Relaxed point defects in Bi2Sc2In2S9 (P21/m)

Each is one defect in a periodic cell, named by the atoms that it adds and removes. Nearby atoms may have rearranged, and its site needn't be the most stable one. Unless it was free, the lattice is the bulk crystal's, which may come from another functional.

In in place of one Sc atom (Bi12In13S54Sc11, charge -1, atomic moments summing to 0.6 μB), relaxed in r2SCAN+rVV10:
90
Lattice="11.0681 0 0.0457 0 11.579 0 -1.1693 0 16.2486" pbc="T T T"
S 9.976 6.757 0.91
S 9.99 2.947 0.952
S 9.991 10.56 0.962
In 7.993 0.969 1.341
Sc 8.154 4.857 1.338
Sc 8.153 8.653 1.338
S 2.85 2.888 1.367
S 6.41 3.001 1.391
S 2.921 6.749 1.355
S 6.417 10.514 1.389
S 2.858 10.632 1.367
S 6.489 6.759 1.452
Bi 0.998 0.97 1.704
Bi 1.035 4.818 1.695
Bi 1.054 8.696 1.695
In 5.144 2.922 3.447
In 5.021 6.76 3.386
In 5.141 10.597 3.441
S 9.143 0.966 3.64
S 9.124 4.827 3.634
S 9.11 8.672 3.639
S 3.852 0.971 4.236
S 3.795 4.815 4.283
S 3.792 8.704 4.278
S 0.75 2.891 5.059
S 0.734 6.754 5.051
S 0.749 10.62 5.053
Sc 9.226 2.87 5.226
Sc 9.198 6.749 5.243
Sc 9.223 10.632 5.219
S 6.656 2.907 5.545
S 6.624 6.753 5.504
S 6.656 10.6 5.539
In 5.195 0.963 6.549
In 5.19 4.841 6.566
In 5.191 8.673 6.564
Bi 1.054 0.966 6.879
Bi 1.053 4.835 6.869
Bi 1.054 8.683 6.862
S 9.453 0.965 7.09
S 9.454 4.825 7.082
S 9.456 8.692 7.083
S 3.595 2.889 7.427
S 3.576 6.76 7.429
S 3.593 10.623 7.429
S 6.346 0.966 8.855
S 6.349 4.832 8.862
S 6.352 8.685 8.86
S 0.466 2.894 9.238
S 0.467 6.755 9.239
S 0.47 10.612 9.241
Bi 8.87 2.881 9.434
Bi 8.873 6.751 9.422
Bi 8.874 10.618 9.436
In 4.743 2.896 9.713
In 4.745 6.764 9.709
In 4.74 10.618 9.718
S 3.27 0.971 10.731
S 3.265 4.834 10.71
S 3.266 8.685 10.724
Sc 0.705 0.968 11.076
Sc 0.702 4.828 11.072
Sc 0.704 8.684 11.074
S 9.18 0.965 11.272
S 9.183 4.828 11.264
S 9.184 8.681 11.266
S 6.065 2.9 12.04
S 6.069 10.607 12.037
S 6.053 6.752 12.053
S 0.872 2.9 12.666
S 0.891 6.757 12.661
S 0.87 10.618 12.667
In 4.721 4.818 12.83
In 4.735 8.69 12.845
In 4.76 0.962 12.855
Bi 8.787 2.882 14.592
Bi 8.758 6.747 14.553
Bi 8.79 10.615 14.598
S 3.415 0.966 14.883
S 6.992 0.958 14.878
S 3.422 4.818 14.873
S 6.979 4.815 14.938
S 3.424 8.689 14.884
S 6.978 8.679 14.934
Sc 1.757 2.901 14.995
Sc 1.773 6.754 14.993
Sc 1.758 10.608 14.994
S -0.09 0.961 15.344
S -0.062 4.842 15.333
S -0.056 8.661 15.333

In in place of one Bi atom (Bi11In13S54Sc12, charge -2), relaxed in r2SCAN+rVV10:
90
Lattice="11.0681 0 0.0457 0 11.579 0 -1.1693 0 16.2486" pbc="T T T"
S 9.991 2.94 0.988
S 9.984 6.754 0.952
S 9.992 10.568 0.992
Sc 8.23 0.962 1.316
S 3.063 2.977 1.328
Sc 8.18 4.821 1.284
S 2.965 6.76 1.346
Sc 8.182 8.681 1.284
S 3.06 10.557 1.327
S 6.558 2.873 1.419
S 6.501 6.75 1.409
S 6.557 10.626 1.414
Bi 1.235 4.757 1.736
Bi 1.24 8.771 1.737
In 1.186 0.977 2.244
In 5.018 2.914 3.303
In 5.024 10.604 3.303
In 5.116 6.756 3.395
S 9.039 4.826 3.645
S 9.037 8.67 3.645
S 8.984 0.958 3.685
S 3.792 8.668 4.246
S 3.814 0.968 4.261
S 3.791 4.848 4.252
S 0.696 2.917 5.054
S 0.702 6.753 5.055
S 0.697 10.59 5.054
Sc 9.154 2.899 5.229
Sc 9.177 6.749 5.22
Sc 9.154 10.6 5.231
S 6.588 2.91 5.49
S 6.609 6.749 5.535
S 6.588 10.594 5.49
In 5.186 0.964 6.518
In 5.159 4.812 6.541
In 5.156 8.692 6.538
Bi 1.028 0.964 6.841
Bi 1.015 4.827 6.881
Bi 1.014 8.681 6.879
S 9.422 0.966 7.081
S 9.415 4.828 7.084
S 9.415 8.68 7.085
S 3.545 2.892 7.408
S 3.557 6.757 7.414
S 3.547 10.616 7.41
S 6.314 0.964 8.826
S 6.315 4.822 8.837
S 6.311 8.688 8.837
S 0.438 2.892 9.226
S 0.436 6.754 9.238
S 0.438 10.617 9.227
Bi 8.846 2.896 9.427
Bi 8.847 6.755 9.432
Bi 8.846 10.616 9.425
In 4.708 2.897 9.688
In 4.712 6.756 9.695
In 4.707 10.617 9.694
S 3.23 0.971 10.701
S 3.247 4.828 10.708
S 3.245 8.686 10.706
Sc 0.672 0.969 11.085
Sc 0.688 4.825 11.073
Sc 0.685 8.692 11.074
S 9.151 0.966 11.253
S 9.16 4.825 11.254
S 9.158 8.689 11.252
S 6.038 2.878 12.007
S 6.065 6.755 12.003
S 6.045 10.621 12.008
S 0.854 2.909 12.652
S 0.843 6.76 12.664
S 0.849 10.611 12.653
In 4.709 0.958 12.814
In 4.758 4.825 12.831
In 4.753 8.682 12.83
Bi 8.773 6.745 14.613
Bi 8.931 2.848 14.669
Bi 8.929 10.643 14.673
S 3.419 4.807 14.836
S 3.42 8.706 14.838
S 3.455 0.968 14.874
S 7.064 0.957 14.934
S 7.011 4.802 14.903
S 7.012 8.69 14.904
Sc 1.729 2.837 15.023
Sc 1.803 6.756 14.971
Sc 1.728 10.675 15.021
S -0.047 0.964 15.444
S -0.027 4.826 15.381
S -0.025 8.679 15.383

In in place of one Bi atom (Bi11In13S54Sc12, charge -1, atomic moments summing to 0.6 μB), relaxed in r2SCAN+rVV10:
90
Lattice="11.0681 0 0.0457 0 11.579 0 -1.1693 0 16.2486" pbc="T T T"
S 9.998 2.905 0.971
S 9.988 6.754 0.954
S 9.998 10.606 0.97
Sc 8.196 0.963 1.329
Sc 8.17 4.817 1.314
Sc 8.173 8.689 1.313
S 2.965 2.912 1.356
S 6.525 2.881 1.425
S 2.942 6.763 1.356
S 6.508 6.751 1.416
S 2.964 10.616 1.357
S 6.525 10.621 1.424
In 1.203 0.976 1.686
Bi 1.178 4.793 1.738
Bi 1.182 8.736 1.739
In 5.086 2.905 3.383
In 5.158 6.755 3.43
In 5.09 10.612 3.386
S 9.054 4.824 3.644
S 9.052 8.674 3.644
S 9.048 0.958 3.659
S 3.813 4.843 4.239
S 3.816 8.67 4.238
S 3.825 0.969 4.256
S 0.715 2.903 5.047
S 0.719 6.753 5.047
S 0.719 10.601 5.045
Sc 9.184 2.892 5.234
Sc 9.197 6.75 5.237
Sc 9.186 10.607 5.235
S 6.619 2.894 5.528
S 6.623 10.604 5.527
S 6.633 6.753 5.561
In 5.175 0.96 6.54
In 5.166 4.817 6.551
In 5.163 8.691 6.554
Bi 1.034 0.963 6.848
Bi 1.034 4.818 6.868
Bi 1.031 8.688 6.868
S 9.432 0.965 7.079
S 9.432 4.827 7.082
S 9.431 8.682 7.083
S 3.563 2.897 7.423
S 3.569 6.756 7.416
S 3.557 10.611 7.421
S 6.318 0.966 8.845
S 6.322 4.82 8.85
S 6.324 8.686 8.851
S 0.442 2.892 9.23
S 0.442 6.755 9.236
S 0.441 10.615 9.23
Bi 8.848 2.899 9.439
Bi 8.848 6.755 9.439
Bi 8.847 10.613 9.438
In 4.719 2.898 9.711
In 4.725 6.756 9.705
In 4.721 10.613 9.704
S 3.236 0.966 10.7
S 3.247 4.836 10.711
S 3.249 8.682 10.71
Sc 0.678 0.968 11.073
Sc 0.686 4.831 11.065
Sc 0.686 8.685 11.066
S 9.159 0.966 11.268
S 9.161 4.826 11.269
S 9.162 8.687 11.269
S 6.044 2.883 12.044
S 6.048 6.752 12.043
S 6.038 10.618 12.041
S 0.877 10.608 12.648
S 0.869 2.91 12.65
S 0.845 6.759 12.669
In 4.694 0.963 12.818
In 4.726 4.818 12.835
In 4.721 8.684 12.834
Bi 8.842 2.871 14.626
Bi 8.776 6.744 14.605
Bi 8.84 10.62 14.625
S 3.44 0.969 14.887
S 7.022 0.957 14.943
S 3.414 4.819 14.869
S 6.994 4.81 14.932
S 3.415 8.697 14.871
S 6.996 8.682 14.933
Sc 1.748 2.87 14.989
Sc 1.775 6.759 14.979
Sc 1.747 10.645 14.989
S -0.068 0.965 15.321
S -0.049 4.823 15.375
S -0.049 8.685 15.376
